Relaxed structures from a DFT study of the fcc Rh(111) / 7 atomic planes of Ti-terminated rock-salt TiN(111) / fcc Rh(111) junction

They can include metastable forms and reference structures, such as a clean host or a free molecule. Learned potentials proposed many of the starting structures, and made any amorphous part.

The stack (N21Rh90Ti28), relaxed in r2SCAN under constraints:
139
Lattice="8.0143 0 0 -4.0072 6.9406 0 0 0 43" pbc="T T F"
Rh 0 1.542 6.5
Rh 2.671 1.542 6.5
Rh 5.343 1.542 6.5
Rh -1.336 3.856 6.5
Rh 1.336 3.856 6.5
Rh 4.007 3.856 6.5
Rh -2.671 6.169 6.5
Rh 0 6.169 6.5
Rh 2.671 6.169 6.5
Rh 1.336 0.771 8.702
Rh 4.007 0.771 8.702
Rh 6.679 0.771 8.702
Rh 0 3.085 8.702
Rh 2.671 3.085 8.702
Rh 5.343 3.085 8.702
Rh -1.336 5.398 8.702
Rh 1.336 5.398 8.702
Rh 4.007 5.398 8.702
Rh 5.335 0.002 10.873
Rh -1.335 2.312 10.873
Rh 1.336 2.304 10.874
Rh 4.004 2.316 10.875
Rh -2.665 4.63 10.873
Rh 0.005 4.626 10.875
Rh 2.672 4.626 10.872
Rh -1.336 6.939 10.883
Rh 4.005 6.934 10.875
Rh -0.018 1.527 13.076
Rh 2.683 1.542 13.093
Rh 5.337 1.569 13.075
Rh 1.346 3.819 13.068
Rh -1.311 3.851 13.075
Rh 4.034 3.885 13.066
Rh -2.675 6.182 13.092
Rh -0.007 6.161 13.091
Rh 2.634 6.18 13.066
Rh 6.607 0.772 15.349
Rh 2.762 3.088 15.296
Rh 5.377 3.149 15.348
Rh 1.293 5.325 15.288
Rh 3.962 5.477 15.288
Rh 4.007 0.733 15.392
Rh 1.369 0.794 15.397
Rh 0.036 3.028 15.351
Rh -1.37 5.421 15.395
Ti 2.659 0.005 17.513
Ti -0.173 1.009 17.478
Ti 4.943 1.956 17.476
Ti 2.019 2.981 17.492
Ti -0.8 3.988 17.48
Ti 4.41 4.902 17.491
Ti 1.543 6.013 17.494
N 3.213 1.669 18.639
N 2.657 4.632 18.618
N -0.184 5.629 18.641
N -3.069 6.594 18.639
N 6.11 0.683 18.673
N 0.346 2.654 18.676
N 5.528 3.619 18.674
Ti 6.662 2.319 19.836
Ti 3.797 3.3 19.835
Ti 0.938 4.311 19.844
Ti 3.242 6.279 19.838
Ti 4.381 0.343 19.859
Ti 1.502 1.326 19.862
Ti -1.912 5.29 19.86
N 2.661 0.002 21.08
N -0.204 0.996 21.084
N 4.945 1.989 21.087
N 2.084 2.978 21.084
N -0.774 3.973 21.091
N 4.373 4.959 21.077
N 1.516 5.954 21.084
Ti 6.103 0.666 22.307
Ti 3.228 1.649 22.311
Ti 0.359 2.655 22.329
Ti 5.511 3.64 22.308
Ti 2.66 4.622 22.322
Ti -0.198 5.631 22.331
Ti -3.063 6.614 22.33
N 4.395 0.326 23.528
N 1.499 1.307 23.493
N -1.349 2.338 23.528
N 3.785 3.3 23.526
N -1.932 5.311 23.492
N 3.254 6.282 23.492
N 0.942 4.301 23.554
Ti 2.669 0.035 24.684
Ti -0.238 0.989 24.683
Ti 4.948 1.987 24.674
Ti 2.06 2.918 24.676
Ti -0.815 4.025 24.677
Ti 4.397 4.938 24.68
Ti 1.577 5.959 24.676
Rh 0.998 1.186 26.813
Rh 6.249 1.164 26.773
Rh 3.585 1.254 26.778
Rh 4.995 3.518 26.775
Rh -1.784 5.793 26.813
Rh 3.595 5.896 26.811
Rh -0.338 3.448 26.876
Rh 2.304 3.608 26.882
Rh 0.841 5.817 26.874
Rh -0.408 1.943 29.09
Rh 2.282 2.009 29.082
Rh 4.944 1.978 29.087
Rh -1.713 4.266 29.082
Rh 0.935 4.29 29.112
Rh 3.641 4.301 29.09
Rh -3.071 6.604 29.068
Rh -0.424 6.628 29.09
Rh 2.239 6.597 29.082
Rh 2.265 0.435 31.287
Rh 4.939 0.432 31.288
Rh 7.613 0.425 31.287
Rh 0.935 2.743 31.291
Rh 3.609 2.749 31.29
Rh 6.282 2.742 31.289
Rh -0.401 5.063 31.291
Rh 2.275 5.058 31.292
Rh 4.949 5.062 31.287
Rh 0.936 1.204 33.462
Rh 3.608 1.204 33.462
Rh 6.279 1.204 33.462
Rh -0.4 3.518 33.462
Rh 2.272 3.518 33.462
Rh 4.943 3.518 33.462
Rh -1.735 5.831 33.462
Rh 0.936 5.831 33.462
Rh 3.608 5.831 33.462
Rh -0.4 1.975 35.663
Rh 2.272 1.975 35.663
Rh 4.943 1.975 35.663
Rh -1.735 4.289 35.663
Rh 0.936 4.289 35.663
Rh 3.608 4.289 35.663
Rh -3.071 6.602 35.663
Rh -0.4 6.602 35.663
Rh 2.272 6.602 35.663

The stack (N21Rh90Ti28), relaxed in r2SCAN under constraints:
139
Lattice="8.0143 0 0 -4.0072 6.9406 0 0 0 43" pbc="T T F"
Rh 0 1.542 6.5
Rh 2.671 1.542 6.5
Rh 5.343 1.542 6.5
Rh -1.336 3.856 6.5
Rh 1.336 3.856 6.5
Rh 4.007 3.856 6.5
Rh -2.671 6.169 6.5
Rh 0 6.169 6.5
Rh 2.671 6.169 6.5
Rh 1.336 0.771 8.702
Rh 4.007 0.771 8.702
Rh 6.679 0.771 8.702
Rh 0 3.085 8.702
Rh 2.671 3.085 8.702
Rh 5.343 3.085 8.702
Rh -1.336 5.398 8.702
Rh 1.336 5.398 8.702
Rh 4.007 5.398 8.702
Rh -0.002 0.002 10.873
Rh 5.349 0.001 10.877
Rh 1.332 2.312 10.876
Rh 4.006 2.304 10.877
Rh 6.673 2.315 10.877
Rh 0.003 4.63 10.874
Rh 2.675 4.623 10.876
Rh 5.341 4.623 10.872
Rh -1.333 6.939 10.872
Rh 2.637 1.535 13.083
Rh 5.342 1.543 13.097
Rh -0.023 1.568 13.079
Rh 3.999 3.821 13.074
Rh -1.325 3.887 13.078
Rh 1.34 3.859 13.078
Rh 2.694 6.147 13.086
Rh -2.676 6.17 13.053
Rh 0.032 6.182 13.073
Rh 1.239 0.753 15.302
Rh 5.409 3.065 15.347
Rh 4.066 5.325 15.296
Rh -1.307 5.481 15.264
Rh 6.632 0.734 15.36
Rh 3.995 0.831 15.357
Rh 2.642 3.044 15.391
Rh -0.018 3.138 15.389
Rh 1.383 5.406 15.387
Ti 2.007 0.955 17.489
Ti -0.906 1.96 17.485
Ti 4.197 2.923 17.481
Ti 1.374 3.916 17.492
Ti -1.514 4.846 17.489
Ti 3.631 5.96 17.488
Ti 0.826 6.871 17.492
N 0.817 2.258 18.641
N 3.09 4.269 18.638
N 0.213 5.232 18.638
N -2.632 6.232 18.611
N 6.516 0.303 18.677
N 3.685 1.275 18.674
N 5.94 3.235 18.669
Ti 0.235 0.621 19.84
Ti 5.379 1.606 19.841
Ti 4.801 4.581 19.835
Ti -0.913 6.552 19.833
Ti 2.522 2.596 19.866
Ti -0.345 3.585 19.854
Ti 1.944 5.573 19.856
N 1.946 0.944 21.082
N -0.91 1.936 21.083
N 4.236 2.93 21.089
N 1.375 3.92 21.087
N -1.49 4.909 21.079
N 3.663 5.899 21.076
N 0.794 6.893 21.083
Ti 6.527 0.283 22.328
Ti 3.657 1.266 22.327
Ti 0.796 2.277 22.333
Ti 5.956 3.255 22.31
Ti 3.1 4.249 22.331
Ti 0.231 5.245 22.31
Ti -2.639 6.234 22.297
N 0.207 0.617 23.493
N 5.388 1.585 23.49
N -0.327 3.595 23.529
N 4.806 4.558 23.527
N 1.962 5.592 23.497
N -0.93 6.574 23.524
N 2.516 2.598 23.55
Ti 1.885 0.939 24.673
Ti -0.944 1.954 24.684
Ti 4.262 2.862 24.68
Ti 1.404 3.983 24.674
Ti -1.49 4.913 24.654
Ti 3.701 5.911 24.689
Ti 0.797 6.869 24.689
Rh -0.072 1.067 26.815
Rh 5.266 1.181 26.813
Rh -1.475 3.451 26.774
Rh -0.116 5.71 26.776
Rh 2.488 5.749 26.821
Rh -2.745 5.774 26.767
Rh 2.651 1.13 26.86
Rh 1.191 3.37 26.904
Rh 3.855 3.524 26.867
Rh 1.236 1.857 29.101
Rh 3.925 1.924 29.097
Rh 6.591 1.886 29.091
Rh -0.119 4.199 29.081
Rh 2.527 4.218 29.103
Rh 5.233 4.218 29.072
Rh -1.434 6.524 29.071
Rh 1.217 6.547 29.093
Rh 3.879 6.506 29.087
Rh 1.226 0.341 31.291
Rh 6.569 0.349 31.292
Rh 3.894 0.354 31.291
Rh -0.105 2.663 31.292
Rh 2.562 2.663 31.294
Rh 5.239 2.668 31.292
Rh -1.447 4.977 31.283
Rh 1.218 4.98 31.293
Rh 3.896 4.972 31.29
Rh -0.11 1.122 33.464
Rh 2.561 1.122 33.464
Rh 5.233 1.122 33.464
Rh -1.446 3.436 33.464
Rh 1.225 3.436 33.464
Rh 3.897 3.436 33.464
Rh -2.782 5.749 33.464
Rh -0.11 5.749 33.464
Rh 2.561 5.749 33.464
Rh 1.225 1.893 35.665
Rh 3.897 1.893 35.665
Rh 6.568 1.893 35.665
Rh -0.11 4.207 35.665
Rh 2.561 4.207 35.665
Rh 5.233 4.207 35.665
Rh -1.446 6.52 35.665
Rh 1.225 6.52 35.665
Rh 3.897 6.52 35.665

The stack (N21Rh90Ti28), relaxed in r2SCAN under constraints:
139
Lattice="8.0143 0 0 -4.0072 6.9406 0 0 0 43" pbc="T T F"
Rh 0 1.542 6.5
Rh 2.671 1.542 6.5
Rh 5.343 1.542 6.5
Rh -1.336 3.856 6.5
Rh 1.336 3.856 6.5
Rh 4.007 3.856 6.5
Rh -2.671 6.169 6.5
Rh 0 6.169 6.5
Rh 2.671 6.169 6.5
Rh 1.336 0.771 8.702
Rh 4.007 0.771 8.702
Rh 6.679 0.771 8.702
Rh 0 3.085 8.702
Rh 2.671 3.085 8.702
Rh 5.343 3.085 8.702
Rh -1.336 5.398 8.702
Rh 1.336 5.398 8.702
Rh 4.007 5.398 8.702
Rh 0.002 0.002 10.875
Rh -1.332 2.312 10.872
Rh 1.341 2.315 10.877
Rh 4.006 2.316 10.872
Rh -0.001 4.619 10.877
Rh 2.665 4.629 10.876
Rh 5.339 4.625 10.875
Rh -1.333 6.936 10.875
Rh 1.334 6.936 10.873
Rh 2.695 1.518 13.082
Rh 5.343 1.543 13.053
Rh 0.034 1.554 13.075
Rh -1.368 3.85 13.082
Rh 1.336 3.857 13.096
Rh 3.982 3.881 13.074
Rh -0.009 6.136 13.076
Rh -2.671 6.171 13.077
Rh 2.681 6.203 13.084
Rh 4.07 0.701 15.289
Rh 6.713 0.863 15.29
Rh 5.25 3.071 15.285
Rh 1.388 0.769 15.388
Rh 2.624 3.045 15.351
Rh -0.013 3.151 15.354
Rh -1.365 5.358 15.39
Rh 1.396 5.378 15.355
Rh 3.984 5.445 15.387
Ti 6.448 0.158 17.488
Ti 3.575 1.263 17.486
Ti 0.775 2.175 17.483
Ti 5.971 3.199 17.489
Ti 3.054 4.216 17.485
Ti 0.148 5.17 17.483
Ti -2.683 6.169 17.491
N 0.163 0.537 18.638
N 5.333 1.542 18.609
N 4.777 4.506 18.638
N -0.965 6.516 18.637
N 2.457 2.554 18.672
N -0.369 3.523 18.672
N 1.886 5.488 18.674
Ti -0.959 1.86 19.837
Ti 4.192 2.868 19.833
Ti 1.324 3.858 19.839
Ti 0.743 6.834 19.833
Ti 1.895 0.883 19.854
Ti -1.535 4.846 19.857
Ti 3.614 5.831 19.862
N 6.477 0.219 21.081
N 3.614 1.212 21.078
N 0.749 2.196 21.082
N 5.902 3.195 21.074
N 3.044 4.183 21.088
N 0.183 5.182 21.081
N -2.682 6.167 21.085
Ti 0.19 0.546 22.33
Ti 5.333 1.548 22.298
Ti 2.466 2.533 22.304
Ti -0.392 3.52 22.327
Ti 4.755 4.509 22.329
Ti 1.89 5.519 22.327
Ti -0.962 6.494 22.308
N 1.894 0.861 23.527
N -0.951 1.89 23.49
N 4.171 2.875 23.525
N 1.301 3.859 23.492
N -1.528 4.824 23.491
N 3.612 5.837 23.549
N 0.772 6.838 23.525
Ti 6.511 0.28 24.672
Ti 3.615 1.209 24.652
Ti 0.783 2.214 24.687
Ti 5.898 3.163 24.686
Ti 2.975 4.184 24.673
Ti 0.153 5.197 24.685
Ti -2.65 6.109 24.676
Rh -0.462 1.991 26.814
Rh 2.317 2.012 26.768
Rh 4.952 1.953 26.772
Rh 0.983 4.246 26.814
Rh -1.692 4.367 26.815
Rh -0.424 6.639 26.77
Rh 3.707 4.308 26.871
Rh 2.238 6.544 26.877
Rh -3.107 6.698 26.872
Rh 4.945 0.44 29.073
Rh 2.278 0.46 29.071
Rh 7.587 0.459 29.098
Rh 0.928 2.746 29.088
Rh 3.629 2.761 29.071
Rh 6.283 2.788 29.089
Rh 2.291 5.038 29.097
Rh -0.366 5.069 29.088
Rh 4.98 5.104 29.097
Rh 0.943 1.213 31.288
Rh 3.616 1.217 31.28
Rh 6.28 1.221 31.29
Rh -0.39 3.531 31.289
Rh 2.282 3.523 31.289
Rh 4.95 3.536 31.288
Rh -1.72 5.849 31.29
Rh 0.951 5.845 31.288
Rh 3.617 5.845 31.291
Rh -0.39 1.99 33.461
Rh 2.281 1.99 33.461
Rh 4.953 1.99 33.461
Rh -1.726 4.304 33.461
Rh 0.946 4.304 33.461
Rh 3.617 4.304 33.461
Rh -3.062 6.618 33.461
Rh -0.39 6.618 33.461
Rh 2.281 6.618 33.461
Rh 2.281 0.448 35.662
Rh 4.953 0.448 35.662
Rh 7.624 0.448 35.662
Rh 0.946 2.762 35.662
Rh 3.617 2.762 35.662
Rh 6.288 2.762 35.662
Rh -0.39 5.075 35.662
Rh 2.281 5.075 35.662
Rh 4.953 5.075 35.662

One of the parted halves (N21Rh45Ti28), relaxed in r2SCAN with the first 18 atoms held:
94
Lattice="8.0143 0 0 -4.0072 6.9406 0 0 0 43" pbc="T T F"
Rh 0 1.542 6.5
Rh 2.671 1.542 6.5
Rh 5.343 1.542 6.5
Rh -1.336 3.856 6.5
Rh 1.336 3.856 6.5
Rh 4.007 3.856 6.5
Rh -2.671 6.169 6.5
Rh 0 6.169 6.5
Rh 2.671 6.169 6.5
Rh 1.336 0.771 8.702
Rh 4.007 0.771 8.702
Rh 6.679 0.771 8.702
Rh 0 3.085 8.702
Rh 2.671 3.085 8.702
Rh 5.343 3.085 8.702
Rh -1.336 5.398 8.702
Rh 1.336 5.398 8.702
Rh 4.007 5.398 8.702
Rh 5.335 0.001 10.873
Rh -1.335 2.312 10.873
Rh 1.337 2.304 10.874
Rh 4.005 2.316 10.874
Rh -2.665 4.63 10.873
Rh 0.005 4.626 10.875
Rh 2.672 4.626 10.872
Rh -1.336 6.939 10.883
Rh 4.005 6.934 10.875
Rh -0.018 1.526 13.074
Rh 2.683 1.542 13.092
Rh 5.338 1.569 13.075
Rh 1.345 3.819 13.066
Rh -1.311 3.85 13.075
Rh 4.035 3.885 13.066
Rh -2.675 6.181 13.092
Rh -0.007 6.162 13.091
Rh 2.634 6.18 13.066
Rh 6.607 0.772 15.349
Rh 0.037 3.027 15.349
Rh 2.76 3.088 15.289
Rh 5.376 3.148 15.348
Rh 1.293 5.325 15.286
Rh 3.962 5.477 15.289
Rh 4.006 0.735 15.39
Rh 1.37 0.792 15.391
Rh -1.369 5.421 15.39
Ti 2.668 -0.001 17.511
Ti -0.165 1.004 17.479
Ti 4.955 1.952 17.48
Ti 2.029 2.974 17.492
Ti -0.792 3.983 17.481
Ti 4.418 4.899 17.492
Ti 1.556 6.007 17.493
N 3.225 1.664 18.644
N 2.668 4.626 18.622
N -0.176 5.625 18.644
N -3.059 6.589 18.644
N 6.118 0.678 18.678
N 0.355 2.647 18.678
N 5.538 3.613 18.678
Ti 6.675 2.313 19.837
Ti 3.807 3.297 19.834
Ti 0.947 4.305 19.834
Ti 3.25 6.278 19.835
Ti 4.388 0.337 19.856
Ti 1.515 1.32 19.856
Ti -1.907 5.281 19.856
N -0.193 0.986 21.086
N 4.953 1.983 21.085
N 2.094 2.973 21.079
N -0.764 3.968 21.086
N 4.386 4.955 21.079
N 1.524 5.949 21.079
N -1.339 6.939 21.081
Ti 6.105 0.658 22.324
Ti 3.239 1.65 22.327
Ti 0.378 2.645 22.324
Ti 5.528 3.632 22.324
Ti 2.668 4.625 22.319
Ti -0.194 5.618 22.327
Ti -3.056 6.608 22.327
N 4.386 0.33 23.536
N 1.521 1.321 23.536
N 6.675 2.312 23.536
N 3.812 3.304 23.534
N 0.951 4.296 23.534
N -1.911 5.285 23.536
N 3.24 6.277 23.534
Ti -0.194 0.989 24.628
Ti 4.957 1.981 24.628
Ti 2.096 2.973 24.628
Ti -0.766 3.964 24.628
Ti 4.384 4.956 24.628
Ti 1.523 5.946 24.628
Ti -1.34 6.938 24.63

One of the parted halves (N21Rh45Ti28, net moment 2 μB), relaxed in r2SCAN with the first 18 atoms held:
94
Lattice="8.0143 0 0 -4.0072 6.9406 0 0 0 43" pbc="T T F"
Rh 0 1.542 6.5
Rh 2.671 1.542 6.5
Rh 5.343 1.542 6.5
Rh -1.336 3.856 6.5
Rh 1.336 3.856 6.5
Rh 4.007 3.856 6.5
Rh -2.671 6.169 6.5
Rh 0 6.169 6.5
Rh 2.671 6.169 6.5
Rh 1.336 0.771 8.702
Rh 4.007 0.771 8.702
Rh 6.679 0.771 8.702
Rh 0 3.085 8.702
Rh 2.671 3.085 8.702
Rh 5.343 3.085 8.702
Rh -1.336 5.398 8.702
Rh 1.336 5.398 8.702
Rh 4.007 5.398 8.702
Rh 5.334 0.001 10.874
Rh 1.336 2.303 10.876
Rh 4.004 2.316 10.876
Rh 6.678 2.311 10.875
Rh -2.666 4.629 10.875
Rh 0.005 4.625 10.875
Rh 2.671 4.625 10.873
Rh -1.337 6.938 10.884
Rh 4.004 6.934 10.876
Rh -0.02 1.524 13.077
Rh 2.681 1.541 13.093
Rh 5.335 1.567 13.075
Rh -1.312 3.848 13.076
Rh 1.344 3.816 13.066
Rh 4.033 3.883 13.067
Rh -2.676 6.179 13.092
Rh -0.009 6.16 13.09
Rh 2.633 6.178 13.066
Rh 6.605 0.769 15.349
Rh 2.758 3.086 15.293
Rh 5.374 3.145 15.35
Rh 1.292 5.325 15.282
Rh 3.961 5.475 15.288
Rh 4.002 0.731 15.39
Rh 1.367 0.789 15.393
Rh 0.035 3.025 15.351
Rh -1.37 5.416 15.39
Ti -0.175 0.991 17.48
Ti 4.944 1.94 17.481
Ti 2.021 2.959 17.493
Ti -0.803 3.971 17.482
Ti 4.406 4.886 17.493
Ti 1.543 5.994 17.494
Ti -1.35 6.927 17.513
N 3.214 1.65 18.642
N 2.656 4.614 18.62
N -0.188 5.612 18.643
N -3.07 6.576 18.642
N 6.106 0.665 18.676
N 0.345 2.634 18.676
N 5.527 3.6 18.677
Ti 6.664 2.299 19.834
Ti 3.795 3.283 19.832
Ti 0.935 4.292 19.831
Ti 3.239 6.264 19.831
Ti 4.376 0.324 19.853
Ti 1.504 1.306 19.852
Ti -1.918 5.268 19.852
N -0.205 0.973 21.089
N 4.942 1.969 21.089
N 2.083 2.959 21.083
N -0.775 3.954 21.089
N 4.374 4.942 21.082
N 1.512 5.935 21.082
N -1.351 6.926 21.085
Ti 6.094 0.644 22.324
Ti 3.228 1.637 22.327
Ti 0.366 2.632 22.324
Ti 5.516 3.618 22.324
Ti 2.657 4.612 22.319
Ti -0.205 5.605 22.327
Ti -3.067 6.594 22.327
N 4.375 0.316 23.532
N 1.51 1.307 23.531
N 6.664 2.298 23.532
N 3.8 3.291 23.529
N 0.94 4.282 23.53
N -1.923 5.271 23.531
N 3.229 6.263 23.529
Ti -0.204 0.975 24.631
Ti 4.945 1.968 24.632
Ti 2.085 2.959 24.631
Ti -0.779 3.952 24.632
Ti 4.373 4.944 24.631
Ti 1.512 5.932 24.632
Ti -1.351 6.924 24.634

One of the parted halves (Rh45), relaxed in r2SCAN with the first 18 atoms held:
45
Lattice="8.0143 0 0 -4.0072 6.9406 0 0 0 43" pbc="T T F"
Rh 0.936 1.204 33.462
Rh 3.608 1.204 33.462
Rh 6.279 1.204 33.462
Rh -0.4 3.518 33.462
Rh 2.272 3.518 33.462
Rh 4.943 3.518 33.462
Rh -1.735 5.831 33.462
Rh 0.936 5.831 33.462
Rh 3.608 5.831 33.462
Rh -0.4 1.975 35.663
Rh 2.272 1.975 35.663
Rh 4.943 1.975 35.663
Rh -1.735 4.289 35.663
Rh 0.936 4.289 35.663
Rh 3.608 4.289 35.663
Rh -3.071 6.602 35.663
Rh -0.4 6.602 35.663
Rh 2.272 6.602 35.663
Rh 0.936 1.208 26.913
Rh 3.609 1.208 26.911
Rh 6.279 1.21 26.912
Rh -0.398 3.521 26.912
Rh 2.272 3.523 26.911
Rh 4.943 3.522 26.912
Rh -1.734 5.837 26.912
Rh 0.936 5.835 26.911
Rh 3.608 5.834 26.912
Rh -0.399 1.977 29.071
Rh 2.272 1.978 29.072
Rh 4.944 1.977 29.072
Rh -1.735 4.292 29.071
Rh 0.936 4.29 29.072
Rh 3.608 4.29 29.071
Rh -3.07 6.604 29.072
Rh -0.4 6.604 29.072
Rh 2.272 6.605 29.072
Rh 2.272 0.434 31.269
Rh 4.943 0.434 31.269
Rh 7.615 0.434 31.269
Rh 0.936 2.747 31.27
Rh 3.608 2.747 31.269
Rh 6.279 2.748 31.269
Rh -0.399 5.061 31.269
Rh 2.272 5.061 31.269
Rh 4.943 5.061 31.269
